Relaxed structures: amorphous SiO2/HfO2 with an oxide layer of 75% Dy and 25% In

Each slab has the added oxide between SiO2 below and HfO2 above. Learned potentials melted, quenched and relaxed it. DFT then relaxed only its middle, for up to 12 steps.

A slab (Dy6Hf24In2O108Si24), relaxed in r2SCAN:
164
Lattice="10.5 0 0 0 10.5 0 0 0 29" pbc="T T F"
O 8.038 7.598 5.195
O 9.515 9.741 5.218
O 1.297 8.131 5.281
O 1.598 0.231 5.445
O 1.614 5.299 5.398
O 8.597 4.931 5.581
O 2.584 2.646 5.695
O 6.602 9.758 5.674
Si 8.099 9.102 5.825
Si 0.568 9.525 5.778
Si 1.216 6.733 6.121
O 4.185 0.449 6.156
O 0.085 3.268 6.193
Si 1.607 3.85 6.203
Si 8.619 6.443 6.159
Si 2.69 1.112 6.278
O 10.165 6.702 6.561
Si 9.147 3.828 6.656
O 7.977 2.748 6.822
Si 5.559 10.349 6.814
O 8.351 9.051 7.437
O 0.426 9.484 7.404
O 7.773 6.522 7.532
O 2.138 6.81 7.456
O 6.371 1.012 7.561
O 2.039 4.202 7.721
O 2.243 1.185 7.847
O 9.152 0.88 8.022
Si 7.746 1.691 8.018
O 5.19 9.317 8.046
O 9.245 4.48 8.165
Si 9.56 9.828 8.192
Si 2.451 5.575 8.469
Si 8.066 5.465 8.712
O 4.051 5.562 8.714
O 6.657 4.666 8.791
Si 2.382 1.021 9.408
O 7.533 2.06 9.589
Si 4.909 9.626 9.625
Si 5.283 4.989 9.65
O 9.434 9.253 9.699
O 3.732 0.225 9.766
O 1.603 5.965 9.779
O 1.128 0.103 9.898
O 8.701 6.098 10.048
O 6.237 10.319 10.201
O 2.245 2.34 10.318
O 4.853 3.664 10.462
O 4.538 8.37 10.55
Si 7.01 1.097 10.797
O 5.641 6.114 10.768
Si 1.742 6.841 11.126
O 1.865 8.464 11.095
Si 8.995 9.423 11.237
Si 1.284 9.927 11.35
O 8.245 0.317 11.535
Si 9.16 6.487 11.546
Si 4.656 7.119 11.61
O 3.153 6.419 11.783
O 8.51 7.988 11.776
O 6.24 1.968 11.874
O 0.313 6.527 11.863
Si 2.212 2.233 11.961
Si 5.094 3.13 12.011
O 10.359 9.72 12.113
O 1.904 0.58 12.34
O 3.711 2.426 12.467
O 1.065 3.104 12.607
O 8.711 5.442 12.642
O 5.504 4.221 13.067
O 5.199 7.41 13.07
Dy 10.296 0.682 14.001
Dy 0.077 4.573 13.981
Dy 6.899 5.593 13.991
O 5.417 0.448 14.393
O 8.231 0.216 14.485
O 7.284 7.523 14.784
O 10.161 2.624 14.861
O 8.601 4.694 15.107
Si 6.805 0.558 15.179
Dy 5.104 8.182 15.199
O 0.142 9.651 15.342
O 2.921 2.65 15.383
O 1.466 5.399 15.549
In 3.768 0.867 15.675
O 5.189 5.877 15.74
In 3.501 4.533 15.813
Dy 8.681 8.615 15.841
O 3.259 9.397 15.76
O 6.962 2.021 15.961
Hf 8.775 3.075 16.21
O 6.663 9.713 16.175
Dy 1.345 9.261 17.12
O 10.218 7.461 17.189
O 9.768 1.497 17.338
O 10.156 4.099 17.482
O 2.117 0.846 17.643
O 4.875 0.765 17.591
O 4.963 4.093 17.619
O 2.402 7.367 17.581
O 5.101 7.776 17.613
O 7.521 4.1 17.659
O 2.275 4.15 17.746
Hf 0.995 5.915 17.655
O 7.606 7.718 17.701
Hf 6.138 5.937 17.858
Hf 6.182 2.401 18.139
Hf 0.979 2.499 18.051
O 7.357 0.689 18.156
Hf 6.283 9.441 18.224
O 10.002 9.529 18.776
Hf 9.044 7.716 19.134
Hf 3.519 0.648 19.211
Hf 9.019 0.747 19.209
Hf 3.591 7.686 19.194
Hf 3.64 4.19 19.274
Hf 8.901 4.261 19.265
O 4.829 5.934 19.343
O 10.119 5.947 19.282
O 4.771 2.404 19.55
O 4.785 9.48 19.52
O 10.152 2.502 19.595
O 7.531 5.899 19.573
O 2.311 9.384 19.555
O 2.277 2.434 19.681
O 7.547 2.588 19.701
O 2.305 5.91 19.661
O 7.63 9.294 19.746
O 3.459 0.682 21.332
O 8.709 0.682 21.336
O 3.456 4.182 21.334
O 8.708 4.182 21.338
O 3.459 7.682 21.331
O 8.71 7.681 21.337
O 0.93 0.682 21.525
O 6.181 0.682 21.529
O 0.929 4.183 21.529
O 6.179 4.18 21.528
O 0.93 7.683 21.528
O 6.183 7.681 21.527
Hf 2.045 2.433 21.815
Hf 7.296 2.432 21.821
Hf 2.044 5.934 21.815
Hf 7.295 5.93 21.819
Hf 2.046 9.432 21.813
Hf 7.297 9.431 21.818
Hf 4.709 0.68 22.918
Hf 9.961 0.68 22.919
Hf 4.708 4.179 22.919
Hf 9.959 4.181 22.922
Hf 4.709 7.681 22.915
Hf 9.96 7.682 22.921
O 0.607 2.43 23.342
O 3.413 2.434 23.29
O 5.856 2.431 23.345
O 8.665 2.434 23.296
O 0.606 5.932 23.343
O 3.412 5.936 23.289
O 5.854 5.93 23.341
O 8.663 5.933 23.294
O 0.607 9.432 23.341
O 3.414 9.435 23.288
O 5.856 9.43 23.341
O 8.665 9.434 23.294

A slab (Dy6Hf24In2O108Si24), relaxed in r2SCAN:
164
Lattice="10.5 0 0 0 10.5 0 0 0 29" pbc="T T F"
O 3.55 8.438 5.141
O 6.117 7.909 5.203
O 0.806 8.001 5.335
O 8.722 7.001 5.374
O 2.307 5.9 5.582
O 5.354 0.035 5.8
O 6.654 5.325 5.843
Si 2.321 7.546 5.763
Si 4.986 8.916 5.828
Si 7.18 6.887 5.933
O 6.625 2.439 6.205
Si 10.06 7.42 6.24
Si 6.469 0.862 6.725
O 7.717 10.283 6.669
O 0.992 3.598 6.776
Si 6.401 3.985 6.786
Si 1.484 5.181 6.831
O 0.138 6.085 7
O 9.618 8.591 7.291
O 4.889 4.062 7.355
O 7.299 7.582 7.419
O 2.421 7.739 7.378
O 4.834 8.659 7.434
Si 8.091 9.01 7.656
O 7.447 4.266 7.985
Si 1.266 2.675 8.111
O 2.571 5.163 8.057
O 0.709 1.144 8.223
Si 3.432 8.661 8.228
O 2.777 10.134 8.221
O 6.251 1.048 8.35
O 2.889 2.609 8.302
Si 3.678 4.028 8.422
O 7.905 9.583 9.141
Si 1.574 0.137 9.165
O 0.773 3.541 9.383
Si 7.797 4.526 9.531
Si 6.631 10.497 9.585
O 3.466 8.101 9.747
O 0.815 9.308 9.702
O 8.468 6.005 9.781
O 4.074 4.392 9.928
O 8.832 3.411 10.06
O 5.553 9.402 10.104
O 6.532 4.344 10.488
O 1.92 0.936 10.562
Si 10.302 3.699 10.643
O 5.418 6.682 10.619
Si 4.743 8.154 10.762
O 6.985 0.883 10.854
Si 5.177 5.096 10.871
Si 9.243 6.35 11.176
O 10.39 5.187 11.301
O 9.898 7.83 11.264
Si 0.51 8.998 11.257
O 0.164 2.607 11.77
Si 0.994 1.238 11.893
O 10.423 10.44 11.921
O 4.464 8.362 12.345
Si 6.395 0.906 12.358
O 4.73 4.8 12.397
O 8.178 6.276 12.375
O 1.589 8.72 12.43
O 4.752 0.875 12.459
O 6.814 2.321 13.004
O 1.965 1.362 13.18
In 3.368 9.961 13.268
O 7.098 10.322 13.359
Dy 4.8 2.887 13.832
In 4.591 6.185 13.944
Si 8.115 6.518 13.989
Dy 10.445 9.307 14.183
O 6.544 6.688 14.405
O 8.664 8.014 14.387
O 10.013 1.007 14.512
O 8.879 5.338 14.741
Dy 7.848 1.504 14.903
Dy 6.372 8.918 14.862
O 1.918 9.953 14.941
O 4.051 7.859 14.96
O 4.228 4.571 15.108
O 4.72 10.421 15.073
Hf 1.19 1.79 15.315
O 6.23 2.768 15.422
O 0.871 7.507 15.572
O 3.294 1.938 15.668
Hf 2.568 8.37 16.099
O 7.332 10.302 16.149
Dy 10.312 5.669 16.249
O 0.936 3.637 16.252
Si 4.115 0.7 16.362
O 0.647 0.921 16.933
Dy 5.221 3.749 16.974
O 3.215 10.092 17.223
O 5.143 1.294 17.494
O 3.452 4.825 17.913
O 8.77 5.918 17.884
O 5.718 8.611 17.857
O 8.027 1.677 17.978
O 2.921 7.663 17.962
O 5.991 5.431 18.081
O 8.298 8.801 18.205
Hf 6.979 10.455 18.165
Hf 1.812 3.781 18.273
O 0.993 5.792 18.29
O 2.682 1.94 18.427
Hf 1.54 0.207 18.499
Hf 6.977 7.069 18.5
O 0.837 8.73 18.474
Si 1.531 7.236 18.993
O 10.479 3.493 19.161
O 5.253 3.329 19.453
Hf 4.277 8.679 19.453
Hf 9.068 2.009 19.604
O 5.409 10.452 19.65
O 10.476 0.38 19.678
Hf 4.284 1.627 19.675
Hf 4.428 5.168 19.652
Hf 9.543 5.356 19.653
Hf 9.562 8.943 19.721
O 5.378 7.079 19.912
O 8.041 0.086 20.088
O 0.159 7.136 20.057
O 2.883 10.408 20.065
O 8.175 3.744 20.159
O 2.731 3.848 20.152
O 8.117 7.031 20.157
O 2.729 7.093 20.154
O 3.994 1.858 21.773
O 9.243 1.855 21.771
O 3.995 5.347 21.771
O 9.243 5.352 21.771
O 3.997 8.848 21.767
O 9.25 8.849 21.771
O 1.464 1.85 21.962
O 6.715 1.852 21.965
O 1.465 5.349 21.962
O 6.716 5.35 21.968
O 6.72 8.849 21.96
O 1.47 8.851 21.97
Hf 7.833 0.102 22.248
Hf 2.584 7.099 22.249
Hf 2.581 0.102 22.252
Hf 2.584 3.601 22.254
Hf 7.833 3.601 22.254
Hf 7.836 7.099 22.253
Hf 5.246 1.85 23.358
Hf 10.495 1.851 23.356
Hf 5.247 5.348 23.359
Hf 10.498 5.35 23.357
Hf 5.249 8.848 23.351
Hf 10.496 8.849 23.358
O 3.95 0.103 23.723
O 9.197 0.104 23.724
O 3.951 3.607 23.732
O 9.202 3.607 23.729
O 3.953 7.101 23.722
O 9.204 7.102 23.728
O 1.14 0.102 23.781
O 6.391 0.097 23.773
O 1.145 3.598 23.779
O 6.395 3.597 23.783
O 1.146 7.098 23.779
O 6.396 7.102 23.78

A slab (Dy6Hf24In2O108Si24), relaxed in r2SCAN:
164
Lattice="10.5 0 0 0 10.5 0 0 0 29" pbc="T T F"
O 10.174 3.996 5.206
O 0.719 6.55 5.273
O 10.313 9.225 5.366
O 7.575 3.194 5.507
O 9.475 1.37 5.597
O 2.319 4.42 5.584
O 6.128 1.006 5.683
Si 0.816 5 5.838
Si 9.132 2.937 5.914
O 4.923 3.544 5.858
Si 0.765 8.012 5.977
O 2.261 8.677 6.037
O 4.152 6.164 6.126
Si 6.217 2.586 6.185
Si 10.264 0.127 6.25
O 5.412 8.695 6.26
O 3.888 0.28 6.437
Si 3.755 4.588 6.357
O 1.303 0.606 6.466
Si 5.433 10.312 6.578
Si 2.505 10.096 6.839
Si 4.936 7.294 7.003
O 0.504 5.069 7.436
O 6.242 6.45 7.45
O 9.269 3.171 7.518
O 0.287 7.834 7.521
O 9.679 10.195 7.713
O 6.409 2.52 7.81
O 3.454 4.271 7.921
O 8.171 8.088 7.871
O 6.099 10.469 8.061
Si 9.75 4.507 8.303
O 4.032 7.667 8.307
Si 9.619 8.668 8.271
O 8.523 5.543 8.429
Si 7.463 6.754 8.443
O 2.544 9.824 8.431
Si 6.594 1.3 8.871
Si 3.239 8.636 9.353
Si 3.49 4.285 9.507
O 8.054 1.178 9.58
O 10.247 4.053 9.75
O 6.953 7.025 9.92
O 9.79 8.621 9.851
O 3.296 2.71 10.09
O 5.69 1.604 10.16
O 4.742 4.936 10.181
O 2.131 7.788 10.186
O 2.189 4.932 10.269
O 4.16 9.227 10.536
O 10.472 1.223 10.737
Si 0.673 4.804 10.819
Si 8.901 1.147 10.981
Si 4.539 2.171 11.063
O 0.209 6.31 11.083
Si 9.414 8.69 11.404
Si 7.156 6.577 11.475
O 7.79 5.111 11.587
Si 1.374 7.378 11.557
O 3.723 0.927 11.735
Dy 1.639 1.942 11.708
O 8.689 10.125 11.666
O 8.342 7.653 11.959
O 0.588 3.878 12.139
O 0.412 8.604 12.116
Si 4.129 9.82 12.081
Dy 4.149 5.513 12.225
O 5.76 6.793 12.229
O 8.35 2.002 12.255
O 4.787 3.206 12.254
O 2.23 6.692 12.738
O 5.591 9.788 12.696
Dy 8.95 4.163 13.004
O 2.861 9.425 12.998
Dy 7.375 0.055 13.515
O 2.125 2.025 13.767
O 7.692 6.296 14.006
O 3.535 4.624 14.2
O 10.259 6.024 14.161
In 4.3 2.674 14.279
O 9.503 8.618 14.3
O 6.028 1.497 14.431
Si 9.065 7.085 14.489
Dy 1.358 8.966 14.521
O 8.098 3.754 14.96
Dy 1.794 5.52 15
Si 1.646 1.927 15.332
O 0.68 0.572 15.383
O 8.274 0.529 15.503
O 0.977 3.406 15.646
O 5.638 3.866 15.74
Hf 7.038 5.426 15.718
O 2.607 7.509 15.743
O 3.163 1.578 15.944
Hf 7.166 2.238 15.95
O 8.575 6.973 16.095
O 5.495 6.164 16.804
Hf 9.665 0.401 17.002
O 4.819 9.304 17.02
O 0.209 9.046 17.151
Hf 3.994 7.429 17.313
O 5.748 2.027 17.355
O 8.69 2.174 17.354
O 8.009 4.754 17.368
O 0.228 5.736 17.364
O 0.628 1.878 17.549
Hf 4.294 0.685 17.609
Hf 10.057 3.696 17.57
Hf 4.639 3.983 17.574
O 3.086 5.368 17.607
Hf 9.296 7.698 17.778
O 8.199 9.474 17.935
O 3.438 2.605 18.368
O 2.654 0.196 18.66
O 2.499 7.597 18.678
Hf 1.51 5.834 18.907
O 7.706 7.107 18.938
O 1.161 3.868 19.069
Hf 6.512 9.006 19.105
In 1.311 9.193 19.071
Hf 1.715 1.912 19.23
O 5.673 4.228 19.204
O 5.079 7.615 19.185
O 5.399 0.152 19.35
Hf 7.496 5.119 19.251
O 0.038 0.352 19.42
O 9.222 4.019 19.424
O 10.492 7.34 19.419
O 3.336 2.125 21.003
O 8.586 2.127 21.007
O 3.327 5.611 21.006
O 8.577 5.612 21.008
O 3.334 9.115 21.005
O 8.586 9.115 21.006
O 0.61 2.117 21.198
O 5.861 2.12 21.2
O 0.604 5.614 21.202
O 5.853 5.62 21.207
O 0.61 9.112 21.194
O 5.856 9.116 21.201
Hf 4.745 0.37 21.489
Hf 9.997 0.364 21.488
Hf 4.74 3.868 21.492
Hf 9.987 3.864 21.493
Hf 4.74 7.367 21.493
Hf 9.992 7.363 21.49
Hf 2.077 2.116 22.585
Hf 7.328 2.12 22.59
Hf 2.072 5.612 22.589
Hf 7.324 5.617 22.593
Hf 2.076 9.112 22.585
Hf 7.326 9.117 22.587
O 0.929 0.362 23.012
O 3.368 0.368 22.954
O 6.18 0.368 23.015
O 8.62 0.369 22.954
O 0.922 3.863 23.019
O 3.364 3.866 22.963
O 6.173 3.868 23.022
O 8.614 3.868 22.968
O 0.925 7.365 23.018
O 3.364 7.365 22.96
O 6.175 7.372 23.023
O 8.616 7.365 22.958

A slab (Dy6Hf24In2O108Si24), relaxed in r2SCAN:
164
Lattice="10.5 0 0 0 10.5 0 0 0 29" pbc="T T F"
O 3.506 0.895 5.067
O 6.03 0.002 5.195
O 0.724 1.404 5.218
O 8.492 1.073 5.295
O 3.828 8.836 5.506
Si 4.524 10.298 5.731
Si 2.151 1.126 5.95
Si 7.138 0.727 6.14
Si 9.848 1.529 6.075
O 7.426 4.479 6.124
O 1.508 7.546 6.068
O 4.62 3.964 6.18
O 1.972 4.996 6.277
O 9.909 5.659 6.358
O 9.697 3.078 6.481
Si 2.565 8.672 6.551
O 6.497 2.115 6.711
Si 0.924 6.165 6.742
O 1.912 10.171 6.672
O 2.488 2.455 6.846
Si 6.124 3.7 6.783
Si 3.104 3.962 6.847
Si 8.919 4.444 6.83
O 7.571 10.186 7.324
O 4.598 0.019 7.369
O 9.974 0.565 7.388
O 3.237 8.404 8.025
Si 8.942 10.105 8.206
O 6.092 4.233 8.326
O 3.309 4.565 8.312
O 0.801 6.593 8.311
O 8.658 4.427 8.448
O 9.435 8.549 8.441
Si 4.135 9.627 8.653
Si 7.357 3.97 9.287
Si 10.306 7.436 9.338
O 5.428 9.343 9.532
O 7.42 2.389 9.559
O 2.995 10.412 9.57
O 8.751 0.149 9.715
O 1.602 3.401 9.794
Si 2.985 4.26 9.839
O 9.24 6.45 10.016
O 6.838 7.385 10.331
Si 8.429 1.531 10.483
O 2.755 5.692 10.527
O 9.794 2.398 10.63
O 4.128 3.499 10.709
O 7.317 4.812 10.656
O 0.6 8.004 10.697
Si 5.737 8.423 10.837
Si 7.901 6.317 10.906
Si 0.791 2.777 11.025
Si 2.699 0.243 11.104
O 4.335 7.697 11.155
O 1.588 1.411 11.488
Si 3.546 6.423 11.72
O 4.011 0.761 11.838
O 7.71 1.273 11.878
O 6.151 9.32 12.097
O 2.074 9.587 12.08
O 0.889 3.839 12.244
Si 1.262 8.175 12.197
Si 4.533 3.757 12.301
O 4.594 5.408 12.429
O 8.127 6.546 12.455
O 5.886 2.898 12.636
O 2.341 7.031 12.628
Hf 5.85 0.663 12.746
O 3.421 3.257 13.3
O 0.339 8.233 13.585
O 9.696 2.6 13.652
In 7.723 2.711 13.687
Dy 2.574 1.455 13.82
Si 0.302 3.736 13.761
O 7.274 0.65 14.28
O 4.56 0.782 14.316
O 10.361 5.229 14.3
Dy 8.983 6.928 14.268
O 1.347 3.253 14.929
O 7.474 4.374 14.886
O 2.238 10.141 15.346
Hf 0.986 8.723 15.662
O 9.45 8.629 15.914
O 6.259 8.671 15.993
Hf 7.758 10.185 15.975
Dy 4.51 10.091 16.081
Dy 0.772 4.964 16.307
O 1.915 7.039 16.302
Si 7.997 4.706 16.361
O 8.566 6.253 16.377
O 9.172 0.97 16.495
O 6.276 0.716 16.766
O 9.311 3.838 16.809
O 6.865 4.442 17.5
O 3.915 0.938 17.825
O 0.846 8.794 17.838
O 4.036 8.846 17.936
O 0.922 0.973 17.993
Hf 9.663 2.094 17.96
Dy 5.785 2.395 17.982
O 0.996 3.542 18.009
O 3.859 3.601 17.998
Dy 6.106 7.735 18.011
Hf 9.348 7.751 18.125
O 7.901 9.329 18.078
O 0.186 6.16 18.289
Hf 2.567 7.475 18.335
O 4.426 6.37 18.375
Hf 2.468 2.126 18.519
O 7.795 1.997 18.717
O 7.861 6.685 18.965
In 7.688 4.69 19.49
Hf 4.079 4.813 19.543
Hf 7.61 0.119 19.65
Hf 0.75 4.772 19.622
Hf 0.743 10.098 19.55
Hf 4.213 10.158 19.585
O 9.588 0.738 19.721
O 2.365 6.026 19.717
O 5.745 0.954 19.75
O 2.487 0.784 20.009
O 5.839 3.835 19.996
O 9.506 3.761 19.958
O 9.723 8.601 19.953
O 2.449 8.725 19.997
O 5.906 8.885 19.979
O 2.422 3.513 20.11
O 0.704 4.737 21.696
O 4.189 4.738 21.696
O 7.693 4.737 21.692
O 0.702 9.989 21.7
O 4.198 9.986 21.704
O 7.701 9.987 21.706
O 0.703 2.211 21.898
O 4.2 2.21 21.897
O 7.705 2.212 21.894
O 0.697 7.463 21.891
O 4.196 7.462 21.897
O 7.698 7.461 21.888
Hf 2.451 3.328 22.184
Hf 5.951 3.327 22.178
Hf 9.454 3.326 22.181
Hf 2.447 8.579 22.185
Hf 5.948 8.579 22.188
Hf 9.449 8.579 22.184
Hf 0.703 0.74 23.288
Hf 4.202 0.742 23.287
Hf 7.703 0.744 23.287
Hf 0.697 5.993 23.281
Hf 4.194 5.989 23.282
Hf 7.696 5.991 23.277
O 5.944 4.698 23.647
O 9.447 4.701 23.648
O 2.454 1.891 23.715
O 5.955 1.891 23.707
O 9.452 1.891 23.714
O 2.447 4.699 23.658
O 2.443 7.141 23.711
O 5.949 7.138 23.709
O 9.444 7.141 23.708
O 2.449 9.948 23.659
O 5.951 9.949 23.661
O 9.456 9.948 23.657

A slab (Dy6Hf24In2O108Si24), relaxed in r2SCAN:
164
Lattice="10.5 0 0 0 10.5 0 0 0 29" pbc="T T F"
O 4.682 3.587 5.238
O 3.889 1.062 5.322
O 7.399 4.626 5.35
O 5.248 6.187 5.315
O 4.439 8.883 5.412
O 2.062 2.992 5.675
Si 5.783 4.693 5.733
O 0.279 1.008 5.754
O 9.86 3.636 5.926
Si 3.622 2.554 5.961
O 8.658 9.953 6.011
O 9.553 6.292 6.084
Si 5.192 7.603 6.11
Si 4.602 10.347 6.119
Si 0.587 2.57 6.247
O 6.201 0.14 6.287
Si 8.778 4.847 6.25
O 6.732 8.081 6.387
O 0.325 8.695 6.521
Si 10.162 10.208 6.552
Si 7.301 9.563 6.789
Si 10.303 7.266 7.175
O 5.727 4.439 7.326
O 4.367 7.405 7.48
O 3.867 2.398 7.58
O 4.069 10.345 7.664
O 8.222 4.952 7.797
O 1.017 6.368 7.791
O 0.714 2.523 7.862
O 10.142 0.188 8.106
O 9.318 7.638 8.419
O 7.586 9.566 8.392
Si 6.739 4.906 8.483
Si 4.22 1.172 8.606
Si 10.347 1.604 8.873
O 8.868 2.238 8.923
Si 4.479 6.776 8.954
O 3.189 5.853 9.225
O 5.924 6.091 9.153
O 5.625 1.326 9.34
Si 1.572 6.029 9.3
Si 8.458 8.63 9.379
O 6.957 3.907 9.749
O 3.099 1.029 9.795
O 0.907 4.696 9.949
O 4.651 7.993 10.03
Si 8.112 2.858 10.201
O 0.603 1.677 10.288
O 7.433 7.785 10.318
O 1.258 7.195 10.4
O 9.329 9.522 10.38
Si 1.923 0.89 10.874
Si 6.054 1.012 10.905
Si 5.99 8.33 10.938
O 9.212 3.671 11.033
O 7.533 1.646 11.054
O 1.331 9.896 11.051
O 6.135 9.913 11.069
Si 0.086 4.408 11.337
Si 10.301 9.735 11.649
O 10.07 5.874 11.925
Si 0.735 7.038 11.943
O 5.106 1.681 11.966
O 5.838 7.522 12.297
O 2.193 1.366 12.409
O 0.962 3.764 12.511
O 10.437 8.329 12.455
O 9.763 0.398 12.6
Dy 7.318 5.744 12.773
O 1.918 6.585 12.956
O 7.871 3.892 13.396
In 0.351 1.876 13.516
O 5.231 5.385 13.468
Dy 3.971 7.295 13.528
Dy 3.988 1.279 13.657
O 4.435 9.504 13.734
O 3.783 3.327 14.521
Dy 1.516 4.796 14.534
O 8.059 6.475 14.701
Si 4.787 4.58 14.824
O 0.034 3.309 14.959
O 9.802 8.655 15.125
O 0.296 0.502 15.164
O 6.952 9.821 15.181
O 3.569 5.685 15.291
Dy 8.364 3.761 15.387
Si 9.259 7.178 15.491
O 3.087 8.233 15.533
O 0.04 6.153 15.578
Hf 5.063 9.408 15.632
Hf 8.777 10.459 15.567
O 6.112 4.46 15.758
In 1.362 9.352 15.815
O 3.913 0.62 15.852
O 7.954 1.73 16.182
O 5.273 7.607 16.597
Hf 3.341 6.748 17.139
O 8.82 7.349 17.083
Dy 6.792 6.107 17.426
O 1.391 7.774 17.401
O 8.801 4.805 17.471
O 8.578 10.063 17.499
O 1.74 5.188 17.553
O 1.904 10.345 17.612
O 5.335 10.107 17.683
O 4.732 5.356 17.798
Hf 10.483 6.262 17.846
Hf 3.635 0.927 17.868
Hf 7.005 1.022 17.92
O 5.372 2.217 18.002
O 3.075 2.644 18.669
O 0.043 2.749 18.841
O 3.53 7.852 18.877
O 6.939 7.726 19.043
Hf 4.967 3.927 19.128
Hf 1.558 9.063 19.142
O 7.729 2.191 19.19
Hf 8.871 3.725 19.203
Hf 1.629 3.87 19.176
Hf 8.715 8.933 19.189
O 10.323 7.717 19.277
Hf 5.277 8.812 19.261
O 6.831 4.837 19.47
O 10.438 5.187 19.645
O 3.502 10.327 19.644
O 6.949 10.231 19.66
O 10.409 10.169 19.679
O 3.347 4.953 19.806
O 1.669 3.856 21.308
O 5.167 3.855 21.307
O 8.662 3.857 21.31
O 1.678 9.106 21.304
O 5.179 9.105 21.308
O 8.674 9.107 21.304
O 1.671 1.135 21.497
O 5.172 1.134 21.504
O 8.671 1.138 21.501
O 1.672 6.384 21.502
O 5.174 6.385 21.504
O 8.673 6.385 21.503
Hf 3.421 0.021 21.787
Hf 6.922 0.021 21.791
Hf 10.421 0.022 21.783
Hf 3.422 5.271 21.788
Hf 6.921 5.27 21.792
Hf 10.421 5.271 21.79
Hf 1.668 2.607 22.891
Hf 5.168 2.609 22.893
Hf 8.668 2.607 22.894
Hf 1.675 7.859 22.889
Hf 5.176 7.858 22.894
Hf 8.675 7.858 22.891
O 3.416 1.463 23.313
O 6.92 1.46 23.318
O 10.421 1.46 23.314
O 3.417 3.906 23.265
O 6.912 3.903 23.268
O 10.414 3.903 23.264
O 3.424 6.715 23.313
O 6.926 6.711 23.319
O 10.425 6.712 23.318
O 3.426 9.157 23.265
O 6.927 9.154 23.267
O 10.424 9.154 23.256

A slab (Dy6Hf24In2O108Si24), relaxed in r2SCAN:
164
Lattice="10.5 0 0 0 10.5 0 0 0 29" pbc="T T F"
O 6.951 3.549 5.114
O 6.337 0.711 5.184
O 8.089 6.135 5.44
O 4.456 2.57 5.485
O 9.718 8.455 5.497
Si 6.037 2.273 5.626
O 1.895 8.942 5.648
O 7.079 8.586 5.666
O 0.237 0.528 5.791
Si 8.378 7.651 6.032
O 2.039 2.406 6.121
Si 7.242 4.876 6.087
Si 0.393 9.435 6.09
Si 6.135 9.835 6.105
O 3.613 6.975 6.176
O 4.548 9.423 6.156
O 5.799 5.492 6.48
Si 3.227 8.515 6.503
O 9.952 2.892 6.612
Si 0.662 1.818 6.697
Si 3.451 2.865 6.74
O 3.433 4.455 7.022
Si 4.321 5.8 7.046
O 6.229 2.314 7.223
O 8.01 4.345 7.431
O 8.595 7.397 7.619
O 6.647 10.227 7.603
O 0.296 9.447 7.703
Si 8.977 3.139 7.895
O 2.76 8.645 8.077
Si 6.831 1.205 8.224
O 3.767 2.085 8.158
O 0.946 1.65 8.308
O 8.358 1.677 8.326
O 4.397 6.359 8.543
Si 1.286 8.733 8.765
O 0.512 7.299 8.941
Si 9.39 7.307 9.049
O 9.86 3.502 9.225
Si 0.627 2.574 9.6
O 6.297 1.03 9.743
Si 3.368 2.524 9.687
O 2.001 3.42 9.775
O 8.948 5.978 9.837
Si 5.056 6.59 9.977
O 5.428 8.129 10.088
O 8.995 8.544 10.117
O 1.362 9.57 10.115
O 6.392 5.679 10.197
O 3.059 1.09 10.484
O 4.539 3.224 10.512
Dy 6.767 9.567 10.602
O 0.484 1.519 10.828
Si 1.657 0.375 11.043
Si 7.795 5.818 10.965
O 3.969 6.121 11.078
In 5.138 1.764 11.764
Si 9.077 8.285 11.834
O 7.824 7.197 11.877
O 8.062 4.624 11.998
O 5.612 10.303 12.31
O 8.349 9.638 12.367
O 10.436 7.787 12.454
O 1.834 10.389 12.527
Si 4.059 6.168 12.679
O 6.67 2.395 13.146
O 5.333 5.224 13.199
O 3.863 7.678 13.18
O 2.788 5.366 13.363
O 3.923 1.726 13.538
Dy 3.575 9.818 13.617
Hf 7.121 4.292 13.68
In 1.429 6.993 13.698
Dy 7.175 0.357 13.854
Dy 4.006 3.654 14.341
O 9.312 0.674 14.836
O 0.204 5.809 14.864
O 1.843 8.657 14.879
O 7.93 5.683 15.025
O 0.323 2.783 15.096
O 8.28 3.21 15.139
O 5.329 9.851 15.055
Si 9.393 2.129 15.522
O 5.847 3.999 15.579
Si 9.375 6.215 15.606
Dy 0.138 9.57 15.725
O 9.232 7.841 15.82
O 7.043 0.848 16.143
O 2.715 3.639 16.094
Si 1.46 2.613 16.2
O 1.777 1.02 16.317
Si 5.687 10.491 16.451
Hf 7.311 4.191 16.839
O 9.241 2.057 17.191
O 9.143 5.631 17.186
O 4.725 0.982 17.293
O 0.914 3.162 17.635
O 6.366 9.452 17.589
Dy 7.885 7.681 17.694
O 3.749 9.191 17.733
O 1.187 9.269 17.731
O 9.047 9.686 17.714
O 1.297 5.965 17.845
O 3.796 6.042 17.75
O 6.595 5.783 17.866
Hf 2.699 0.417 18.079
Hf 7.84 0.796 18.096
Hf 2.679 4.33 18.146
O 6.752 2.764 18.225
Hf 2.515 7.621 18.202
O 3.158 2.396 18.464
Hf 5.02 2.181 19.227
Hf 10.334 5.8 19.203
Hf 5.194 6.093 19.246
Hf 10.383 2.533 19.283
O 9.354 7.575 19.262
Hf 5.155 9.338 19.333
Hf 10.362 9.454 19.292
O 9.246 4.118 19.448
O 4.523 4.198 19.428
O 1.277 0.639 19.595
O 9.255 0.856 19.581
O 6.532 0.574 19.695
O 3.96 7.665 19.687
O 6.55 7.73 19.695
O 3.98 0.428 19.753
O 1.397 4.219 19.792
O 1.31 7.745 19.793
O 0.208 2.413 21.386
O 5.457 2.413 21.393
O 0.208 5.914 21.388
O 5.457 5.913 21.394
O 0.209 9.412 21.388
O 5.458 9.412 21.393
O 2.735 2.408 21.588
O 7.983 2.408 21.589
O 2.736 5.908 21.587
O 7.984 5.909 21.588
O 2.737 9.408 21.585
O 7.986 9.407 21.589
Hf 1.624 0.658 21.872
Hf 6.873 0.657 21.878
Hf 1.623 4.158 21.871
Hf 6.872 4.159 21.877
Hf 1.623 7.658 21.871
Hf 6.872 7.658 21.877
Hf 4.208 2.407 22.978
Hf 9.461 2.408 22.972
Hf 4.207 5.907 22.977
Hf 9.46 5.908 22.973
Hf 4.208 9.407 22.976
Hf 9.461 9.406 22.975
O 0.255 0.662 23.345
O 5.504 0.66 23.349
O 0.255 4.159 23.343
O 0.256 7.661 23.345
O 3.063 0.658 23.4
O 8.315 0.658 23.4
O 3.063 4.159 23.399
O 5.504 4.16 23.351
O 8.315 4.159 23.399
O 3.062 7.658 23.398
O 5.504 7.661 23.351
O 8.315 7.657 23.402
